Relaxed structures from a DFT study of Mn on Ga's site at the threading mixed (a+c) dislocation in GaN (P63mc)

They can include metastable forms and reference structures, such as a clean host or a free molecule. Learned potentials proposed many of the starting structures, and made any amorphous part.

The defect in the dipole's cell (Ga335MnN336, net moment 4 μB), relaxed in r2SCAN:
672
Lattice="19.2073 -19.3712 2.4399 18.9034 19.3712 -3.2153 0 0 10.3674" pbc="T T T"
N 16.959 11.992 -1.852
N 21.71 9.215 -1.773
N 23.338 11.995 -1.79
N 15.5 14.839 -1.778
N 20.172 11.984 -1.749
N 18.736 14.767 -1.643
N 21.925 14.762 -1.629
Ga 28.04 7.45 -1.51
Ga 13.681 10.158 -1.544
Ga 26.45 10.164 -1.373
N 20.633 17.535 -1.42
N 17.458 17.571 -1.422
Ga 16.896 10.115 -1.266
Ga 15.347 12.943 -1.296
Ga 24.911 7.426 -1.203
Ga 23.299 10.159 -1.178
Ga 24.939 12.916 -1.184
Ga 26.617 4.719 -1.131
Ga 18.548 7.348 -1.138
Ga 21.757 7.387 -1.085
Ga 20.116 10.132 -1.143
Ga 18.578 12.897 -1.116
Ga 21.777 12.906 -1.083
Ga 17.168 15.698 -0.976
Ga 20.335 4.611 -0.914
Ga 23.51 4.647 -0.941
Ga 20.366 15.671 -0.926
Ga 28.59 2.094 -0.8
Ga 25.458 1.914 -0.702
Ga 19.089 18.452 -0.7
Ga 35.342 0.984 -0.618
Ga 32.203 1.273 -0.613
Ga 19.142 1.821 -0.626
Ga 22.302 1.864 -0.638
Ga 30.316 -0.5 -0.497
Ga 27.353 -0.802 -0.354
N 32.567 4.786 -0.375
Ga 24.218 -0.89 -0.337
N 7.08 4.641 -0.278
Ga 12.85 0.537 -0.126
Ga 34.169 3.79 -0.113
N 10.354 4.574 -0.11
N 8.862 7.396 -0.062
Ga 9.883 0.84 0.032
Ga 6.733 0.911 0.042
N 31.393 -4.374 0.118
Ga 3.57 0.919 0.057
N 10.526 10.208 0.1
Ga 29.456 -3.506 0.158
N 12.119 7.323 0.223
Ga 16.792 -3.8 0.314
Ga 5.444 3.696 0.266
Ga 8.654 3.663 0.333
N 29.552 4.802 0.263
N 13.719 4.406 0.407
N 27.978 7.473 0.43
N 13.725 10.175 0.43
Ga 7.21 6.469 0.454
Ga 11.927 3.574 0.56
Ga 10.428 6.412 0.642
N 15.329 7.28 0.596
N 26.404 10.185 0.571
Ga 31.295 -6.306 0.724
N 12.202 -4.771 0.723
Ga 31.188 4.085 0.712
N 24.89 7.42 0.743
N 16.918 10.121 0.7
N 15.379 12.967 0.674
Ga 15.397 -6.587 0.83
N 26.592 4.692 0.811
N 18.565 7.33 0.826
N 20.115 10.135 0.814
N 23.277 10.168 0.772
N 18.574 12.916 0.845
N 24.894 12.947 0.765
N 10.641 -7.436 0.881
N 17.129 4.502 0.928
Ga 29.605 6.608 0.881
N 21.759 7.375 0.87
Ga 12.081 9.203 0.872
N 21.75 12.929 0.87
N 33.491 -1.647 1.025
N 20.362 4.58 1.046
N 23.522 4.623 1.01
Ga 13.673 6.287 1.022
N 17.142 15.726 0.986
N 20.328 15.704 1.03
Ga 28.017 9.276 1.058
Ga 13.704 12.043 1.091
N 7.549 -7.386 1.235
Ga 13.845 -4.063 1.183
N 28.646 2.012 1.15
Ga 15.279 9.169 1.197
Ga 12.275 -6.584 1.332
N 9.225 -4.666 1.266
Ga 33.159 -3.527 1.275
N 35.36 1.032 1.342
N 32.239 1.345 1.326
N 19.169 1.778 1.333
N 22.333 1.833 1.32
N 25.494 1.876 1.256
Ga 26.5 6.535 1.311
Ga 24.878 9.251 1.34
N 19.045 18.493 1.254
N 30.299 -0.522 1.427
N 16.012 1.634 1.352
Ga 28.192 3.839 1.402
Ga 16.953 6.397 1.407
Ga 18.511 9.197 1.41
Ga 16.938 11.977 1.366
Ga 23.34 11.992 1.443
Ga 15.469 14.795 1.436
Ga 10.691 -9.239 1.497
N 6.16 -4.607 1.497
Ga 20.19 6.449 1.549
Ga 23.37 6.48 1.518
Ga 21.717 9.225 1.457
Ga 20.159 11.976 1.477
N 11.202 -1.986 1.563
N 24.243 -0.925 1.618
N 27.371 -0.848 1.594
Ga 15.606 3.507 1.587
Ga 18.711 14.743 1.58
Ga 21.906 14.746 1.601
N 8.058 -1.85 1.684
N 14.764 -1.367 1.703
N 17.904 -1.06 1.719
N 21.082 -0.967 1.654
Ga 18.811 3.65 1.743
Ga 25.136 3.734 1.676
Ga 9.163 -6.504 1.778
Ga 10.83 -3.824 1.848
N 4.897 -1.832 1.764
Ga 35.15 -0.849 1.764
N 12.833 0.567 1.804
Ga 21.997 3.697 1.765
N 34.143 3.87 1.82
Ga 17.435 17.536 1.802
Ga 20.605 17.513 1.807
N 23.03 -3.713 1.931
Ga 32.113 -0.575 1.893
N 19.873 -3.752 2.014
N 26.235 -3.674 1.955
N 3.595 0.942 2.012
N 6.758 0.939 1.997
N 9.897 0.881 1.984
Ga 23.97 0.949 2.035
Ga 27.154 1.037 1.976
Ga 30.357 1.479 2.021
N 23.07 -14.724 2.126
Ga 7.767 -3.709 2.134
N 29.498 -3.55 2.099
Ga 17.671 0.827 2.101
Ga 20.807 0.908 2.072
Ga 33.85 2.018 2.133
N 19.902 -14.719 2.195
N 21.623 -6.489 2.181
N 24.818 -6.461 2.157
Ga 14.655 0.575 2.249
N 5.469 3.719 2.223
N 21.631 -11.98 2.27
N 24.829 -11.968 2.251
N 23.27 -9.226 2.256
N 26.488 -9.197 2.314
N 28.061 -6.402 2.303
N 16.77 -3.884 2.251
Ga 4.632 -3.692 2.258
Ga 29.049 -1.663 2.322
N 8.685 3.698 2.296
N 16.784 -14.653 2.388
N 18.475 -11.967 2.433
N 20.093 -9.247 2.356
N 18.473 -6.539 2.368
Ga 19.556 -1.886 2.433
Ga 22.718 -1.841 2.371
Ga 25.881 -1.791 2.356
Ga 12.88 -1.403 2.405
Ga 9.706 -1.004 2.386
N 7.232 6.487 2.414
Ga 19.61 -18.45 2.534
Ga 16.393 -2.037 2.53
Ga 3.35 -0.924 2.496
Ga 6.522 -0.931 2.454
N 11.96 3.595 2.518
N 31.065 3.763 2.527
N 16.937 -9.255 2.618
Ga 24.667 -4.584 2.647
N 10.463 6.429 2.609
Ga 21.477 -15.683 2.728
N 31.354 -6.293 2.707
Ga 21.491 -4.623 2.68
Ga 27.93 -4.494 2.746
Ga 11.564 1.698 2.715
Ga 2.047 1.847 2.739
Ga 8.386 1.817 2.727
Ga 5.213 1.85 2.715
Ga 18.339 -15.672 2.843
N 15.335 -11.934 2.753
Ga 23.239 -7.371 2.835
N 15.339 -6.56 2.769
N 29.543 6.542 2.819
N 12.117 9.196 2.844
Ga 20.063 -12.917 2.943
Ga 23.224 -12.907 2.853
Ga 21.698 -10.153 2.935
Ga 24.876 -10.124 2.907
Ga 20.089 -7.41 2.946
Ga 26.445 -7.324 2.887
Ga 18.388 -4.684 2.853
Ga 7.099 4.613 2.943
Ga 32.671 4.687 2.872
Ga 28.084 -10.112 3.034
N 13.786 -9.239 3.01
N 13.726 -3.78 3
N 13.735 6.296 3
N 27.968 9.245 2.999
Ga 18.552 -10.161 3.117
Ga 29.678 -7.27 3.135
Ga 10.359 4.531 3.102
N 13.718 12.063 3.063
Ga 16.939 -12.882 3.18
N 12.202 -11.893 3.199
Ga 16.968 -7.439 3.232
N 33.143 -3.531 3.23
Ga 8.849 7.379 3.154
N 15.309 9.169 3.168
N 12.213 -6.527 3.271
Ga 15.317 -4.721 3.326
N 28.095 3.745 3.341
N 26.445 6.49 3.255
N 24.85 9.234 3.287
Ga 10.486 10.193 3.312
N 16.954 11.996 3.333
Ga 15.413 -10.141 3.447
N 10.635 -9.206 3.438
Ga 31.439 -4.467 3.419
N 16.979 6.377 3.372
Ga 12.079 7.297 3.433
N 18.524 9.195 3.371
N 21.709 9.215 3.411
N 20.17 11.985 3.435
N 23.337 11.996 3.394
N 15.469 14.847 3.412
N 15.54 3.518 3.525
Ga 29.697 4.747 3.508
N 20.179 6.426 3.506
N 23.336 6.448 3.468
N 18.728 14.769 3.542
Ga 13.83 -12.799 3.596
N 25.068 3.681 3.623
Ga 13.759 4.417 3.644
Ga 13.679 10.159 3.644
N 21.922 14.763 3.555
Ga 13.839 -7.444 3.668
N 9.103 -6.463 3.721
N 35.111 -0.815 3.716
N 18.768 3.619 3.701
N 21.946 3.654 3.719
Ga 28.04 7.45 3.673
N 10.734 -3.74 3.783
N 32.088 -0.57 3.829
Ga 15.296 7.287 3.807
Ga 26.449 10.164 3.811
N 20.63 17.535 3.763
N 17.453 17.571 3.76
Ga 12.264 -10.105 3.868
N 27.086 0.977 3.935
Ga 16.894 10.117 3.918
Ga 15.338 12.945 3.89
Ga 12.349 -4.727 3.969
N 20.752 0.859 4.026
N 23.906 0.895 3.991
N 30.291 1.357 3.959
Ga 18.547 7.349 4.046
Ga 24.911 7.426 3.981
Ga 20.115 10.132 4.041
Ga 23.299 10.159 4.006
Ga 24.938 12.916 4
Ga 10.707 -7.416 4.126
N 7.7 -3.66 4.08
N 17.621 0.787 4.051
N 33.842 2.094 4.082
Ga 17.084 4.553 4.141
Ga 26.617 4.718 4.053
Ga 21.757 7.388 4.099
Ga 18.575 12.898 4.07
Ga 21.775 12.907 4.101
N 4.58 -3.653 4.21
Ga 33.469 -1.726 4.248
N 14.617 0.547 4.182
Ga 23.509 4.647 4.242
Ga 17.155 15.7 4.206
N 22.663 -1.893 4.325
N 25.829 -1.848 4.31
N 28.974 -1.758 4.276
N 12.825 -1.328 4.341
N 9.646 -0.953 4.345
Ga 20.335 4.612 4.27
Ga 20.362 15.672 4.257
N 19.503 -1.94 4.388
N 3.298 -0.883 4.45
N 6.463 -0.885 4.41
Ga 28.59 2.091 4.384
N 19.632 -18.42 4.49
Ga 7.575 -7.386 4.476
Ga 9.254 -4.691 4.509
N 16.389 -2.115 4.48
Ga 22.301 1.864 4.546
Ga 25.458 1.913 4.481
Ga 19.086 18.452 4.484
N 21.439 -4.665 4.632
N 24.633 -4.622 4.605
Ga 35.337 0.978 4.565
Ga 32.202 1.265 4.572
Ga 15.988 1.71 4.574
Ga 19.142 1.821 4.557
N 21.494 -15.661 4.682
Ga 6.153 -4.623 4.733
N 27.907 -4.553 4.713
Ga 30.31 -0.511 4.687
N 11.501 1.781 4.673
N 1.998 1.888 4.693
N 5.169 1.89 4.67
N 8.345 1.864 4.683
N 18.344 -15.641 4.792
N 23.232 -12.891 4.807
N 23.217 -7.388 4.79
N 18.311 -4.742 4.798
Ga 11.149 -2.073 4.796
Ga 24.218 -0.891 4.847
Ga 27.355 -0.808 4.825
N 32.567 4.786 4.808
N 20.056 -12.901 4.892
N 21.682 -10.151 4.886
N 24.88 -10.123 4.865
N 20.043 -7.43 4.893
N 26.446 -7.344 4.85
Ga 8.027 -1.884 4.911
Ga 14.735 -1.285 4.94
Ga 17.884 -0.998 4.941
Ga 21.058 -0.928 4.881
N 7.079 4.639 4.905
N 28.108 -10.114 4.999
Ga 4.868 -1.854 4.992
N 16.91 -12.86 5.121
N 18.517 -10.161 5.062
N 29.717 -7.29 5.108
Ga 12.85 0.536 5.058
Ga 34.168 3.788 5.07
N 10.354 4.573 5.074
N 8.859 7.391 5.121
N 16.899 -7.47 5.175
Ga 19.86 -3.712 5.246
Ga 23.006 -3.679 5.158
Ga 26.206 -3.636 5.176
Ga 9.882 0.84 5.216
Ga 3.569 0.919 5.24
Ga 6.733 0.911 5.226
Ga 18.097 -17.503 5.252
N 15.2 -4.812 5.263
N 31.314 -4.402 5.348
N 10.515 10.192 5.283
Ga 19.954 -14.755 5.43
Ga 23.106 -14.751 5.355
N 15.357 -10.159 5.388
Ga 21.622 -6.462 5.413
Ga 24.799 -6.432 5.384
Ga 29.449 -3.535 5.388
Ga 5.444 3.695 5.449
N 29.551 4.803 5.447
N 12.119 7.319 5.407
N 13.762 -12.841 5.535
Ga 21.661 -11.99 5.503
Ga 24.838 -11.977 5.477
Ga 23.275 -9.215 5.485
Ga 26.473 -9.191 5.536
Ga 28.021 -6.376 5.522
Ga 16.791 -3.8 5.497
Ga 8.654 3.663 5.517
Ga 16.858 -14.705 5.629
Ga 20.12 -9.238 5.593
N 13.764 -7.478 5.608
Ga 18.495 -6.51 5.609
N 13.72 4.404 5.591
Ga 7.208 6.467 5.638
N 27.978 7.473 5.613
N 13.728 10.165 5.614
Ga 18.527 -11.985 5.672
Ga 11.927 3.573 5.743
N 12.202 -10.135 5.807
Ga 10.427 6.411 5.825
N 15.331 7.277 5.779
N 26.404 10.185 5.755
Ga 16.984 -9.266 5.859
N 12.201 -4.771 5.907
Ga 31.187 4.085 5.896
N 24.889 7.42 5.927
N 16.917 10.122 5.884
N 24.894 12.947 5.949
N 15.373 12.971 5.857
Ga 15.4 -11.971 5.994
Ga 15.397 -6.587 6.014
Ga 31.267 -6.308 5.952
N 26.591 4.694 5.995
N 18.565 7.33 6.009
N 20.114 10.135 5.998
N 23.277 10.168 5.956
N 18.573 12.917 6.029
N 10.641 -7.436 6.065
N 17.129 4.502 6.112
Ga 29.605 6.608 6.065
N 21.758 7.376 6.053
Ga 12.08 9.201 6.053
N 21.75 12.929 6.054
N 33.476 -1.673 6.215
N 20.361 4.581 6.23
N 23.52 4.624 6.193
Ga 13.673 6.285 6.205
Ga 28.017 9.276 6.242
N 17.144 15.729 6.166
N 20.328 15.704 6.213
Ga 13.843 -9.269 6.253
N 28.644 2.015 6.333
Ga 13.686 12.043 6.263
Ga 12.271 -11.931 6.442
N 7.549 -7.386 6.418
N 9.224 -4.665 6.449
Ga 13.844 -4.063 6.366
N 25.49 1.88 6.439
Ga 15.278 9.167 6.38
N 19.047 18.494 6.438
Ga 12.275 -6.584 6.515
Ga 33.097 -3.549 6.467
N 35.356 1.027 6.524
N 32.238 1.34 6.51
N 16.011 1.634 6.535
N 19.168 1.778 6.517
N 22.331 1.833 6.503
Ga 26.5 6.536 6.495
Ga 24.877 9.251 6.524
Ga 16.932 11.979 6.547
N 30.287 -0.518 6.612
Ga 28.192 3.842 6.585
Ga 16.953 6.396 6.59
Ga 18.51 9.198 6.593
Ga 21.716 9.225 6.641
Ga 23.34 11.993 6.627
Ga 15.473 14.799 6.622
Ga 10.691 -9.239 6.681
N 6.159 -4.607 6.681
N 11.201 -1.986 6.746
Ga 20.189 6.449 6.733
Ga 23.37 6.481 6.701
Ga 20.158 11.976 6.66
N 21.079 -0.967 6.838
N 24.236 -0.924 6.802
N 27.355 -0.835 6.772
Ga 15.605 3.507 6.77
Ga 18.711 14.744 6.762
Ga 21.906 14.746 6.784
N 4.896 -1.832 6.948
N 8.058 -1.85 6.868
N 14.763 -1.367 6.886
N 17.903 -1.06 6.903
Ga 35.142 -0.855 6.945
Ga 18.811 3.65 6.927
Ga 21.997 3.697 6.949
Ga 25.134 3.737 6.86
Ga 9.163 -6.504 6.962
Ga 10.829 -3.823 7.031
N 12.833 0.567 6.987
N 34.143 3.869 7.003
Ga 17.437 17.538 6.985
Ga 20.606 17.513 6.99
N 23.022 -3.713 7.114
N 26.213 -3.673 7.136
Ga 32.103 -0.58 7.076
N 18.047 -17.456 7.205
N 19.87 -3.752 7.197
N 3.594 0.942 7.195
N 6.757 0.939 7.18
N 9.897 0.881 7.167
Ga 23.968 0.951 7.219
Ga 27.148 1.043 7.157
Ga 30.354 1.477 7.202
N 23.07 -14.725 7.309
N 24.813 -6.462 7.341
Ga 7.766 -3.709 7.318
N 29.42 -3.51 7.293
Ga 17.67 0.827 7.285
Ga 20.806 0.908 7.256
Ga 33.848 2.016 7.316
N 19.901 -14.72 7.379
N 24.827 -11.97 7.435
N 23.268 -9.227 7.439
N 21.621 -6.489 7.365
N 16.769 -3.884 7.434
Ga 4.631 -3.692 7.442
Ga 14.654 0.575 7.432
N 5.469 3.719 7.407
N 21.63 -11.981 7.453
N 20.093 -9.247 7.54
N 26.485 -9.2 7.498
N 28.055 -6.401 7.487
Ga 25.874 -1.79 7.536
Ga 29.02 -1.653 7.504
N 8.685 3.698 7.479
N 16.783 -14.654 7.572
N 18.475 -11.968 7.616
N 18.473 -6.539 7.552
Ga 19.554 -1.886 7.617
Ga 22.714 -1.841 7.554
Ga 12.879 -1.403 7.589
Ga 9.706 -1.004 7.569
Ga 6.521 -0.931 7.637
N 7.232 6.488 7.598
Ga 19.609 -18.451 7.718
Ga 16.392 -2.037 7.713
Ga 3.348 -0.924 7.679
N 11.96 3.595 7.701
N 31.066 3.764 7.71
N 16.936 -9.256 7.801
Ga 24.656 -4.585 7.83
N 10.463 6.43 7.792
Ga 21.476 -15.684 7.912
N 15.335 -11.934 7.936
N 31.335 -6.344 7.921
Ga 21.487 -4.624 7.864
Ga 27.907 -4.487 7.928
Ga 11.564 1.698 7.899
Ga 2.046 1.847 7.923
Ga 8.385 1.817 7.911
Ga 5.213 1.85 7.899
Ga 18.337 -15.674 8.027
Ga 23.223 -12.908 8.037
Ga 23.237 -7.372 8.019
N 15.338 -6.56 7.953
Ga 18.386 -4.685 8.037
N 29.543 6.542 8.003
N 12.118 9.197 8.027
Ga 20.062 -12.918 8.127
Ga 21.696 -10.153 8.119
Ga 24.874 -10.125 8.091
Ga 20.088 -7.411 8.13
Ga 26.443 -7.325 8.069
Ga 7.099 4.614 8.127
Ga 32.672 4.687 8.056
Ga 28.08 -10.119 8.218
N 13.785 -9.239 8.193
N 13.725 -3.78 8.184
N 13.734 6.296 8.183
N 27.968 9.245 8.183
N 13.73 12.057 8.242
Ga 18.552 -10.162 8.301
Ga 29.677 -7.285 8.32
Ga 10.359 4.531 8.286
Ga 8.85 7.38 8.338
Ga 16.938 -12.883 8.363
N 12.202 -11.892 8.383
Ga 16.967 -7.44 8.416
N 26.445 6.49 8.438
N 15.31 9.167 8.353
N 12.213 -6.527 8.455
Ga 15.316 -4.721 8.51
N 33.138 -3.501 8.476
N 28.095 3.747 8.524
N 24.85 9.234 8.471
Ga 10.489 10.195 8.496
Ga 15.413 -10.142 8.63
N 10.635 -9.205 8.622
Mn 31.399 -4.391 8.578
N 16.979 6.377 8.556
Ga 12.079 7.298 8.616
N 18.525 9.193 8.555
N 15.539 3.518 8.708
Ga 29.698 4.748 8.692
N 20.179 6.425 8.69
N 23.336 6.448 8.652
Ga 13.83 -12.799 8.779
N 25.069 3.681 8.807
Ga 13.758 4.417 8.827
Ga 13.838 -7.444 8.852
N 9.103 -6.463 8.905
N 35.121 -0.803 8.896
N 18.768 3.619 8.885
N 21.946 3.654 8.903
N 10.734 -3.739 8.967
N 32.09 -0.559 9.01
Ga 15.296 7.287 8.99
Ga 12.264 -10.105 9.051
N 27.086 0.98 9.119
N 30.291 1.364 9.143
Ga 12.349 -4.727 9.152
N 17.621 0.787 9.235
N 20.752 0.859 9.209
N 23.906 0.896 9.175
Ga 10.707 -7.416 9.309
N 7.7 -3.659 9.264
N 33.845 2.098 9.266
Ga 17.084 4.553 9.325
N 4.58 -3.652 9.393
Ga 33.481 -1.7 9.436
N 14.617 0.547 9.366
N 22.664 -1.893 9.509
N 25.832 -1.846 9.494
N 28.976 -1.741 9.471
N 12.825 -1.328 9.525
N 9.647 -0.952 9.529
N 19.504 -1.94 9.572
N 3.299 -0.882 9.633
N 6.464 -0.884 9.593
N 19.631 -18.421 9.674
Ga 7.575 -7.386 9.659
Ga 9.254 -4.691 9.693
N 16.389 -2.115 9.664
N 21.439 -4.665 9.816
N 24.636 -4.62 9.791
Ga 15.988 1.71 9.758
N 21.494 -15.661 9.865
Ga 6.153 -4.623 9.916
N 27.911 -4.546 9.905
N 11.501 1.782 9.857
N 1.999 1.888 9.876
N 5.169 1.89 9.853
N 8.346 1.865 9.867
N 18.343 -15.642 9.976
N 23.233 -12.891 9.991
N 24.881 -10.122 10.049
N 23.218 -7.388 9.974
N 26.45 -7.341 10.034
N 18.311 -4.741 9.982
Ga 11.149 -2.073 9.98
N 20.055 -12.902 10.076
N 21.683 -10.151 10.07
N 20.044 -7.43 10.077
Ga 8.027 -1.884 10.095
Ga 14.735 -1.285 10.124
Ga 17.884 -0.998 10.125
Ga 21.058 -0.928 10.065
N 18.517 -10.161 10.245
N 28.109 -10.113 10.185
Ga 4.869 -1.854 10.176
N 16.91 -12.86 10.305
N 29.721 -7.286 10.3
Ga 23.007 -3.679 10.342
Ga 18.094 -17.505 10.435
N 16.9 -7.47 10.359
N 15.2 -4.812 10.447
Ga 19.86 -3.712 10.43
Ga 26.206 -3.631 10.362
Ga 23.106 -14.751 10.539
Ga 19.953 -14.755 10.613
N 15.357 -10.159 10.571
Ga 21.623 -6.462 10.597
Ga 24.801 -6.431 10.567
N 13.763 -12.841 10.719
Ga 21.661 -11.99 10.686
Ga 24.839 -11.976 10.661
Ga 23.276 -9.215 10.669
Ga 26.474 -9.189 10.72
Ga 28.026 -6.373 10.705
Ga 16.858 -14.706 10.812
Ga 20.12 -9.238 10.777
N 13.764 -7.478 10.792
Ga 18.495 -6.51 10.793
Ga 18.526 -11.986 10.855
N 12.202 -10.135 10.991
Ga 16.985 -9.266 11.043
Ga 15.401 -11.971 11.178
Ga 13.843 -9.269 11.437
Ga 12.271 -11.931 11.626
N 18.05 -17.453 12.388
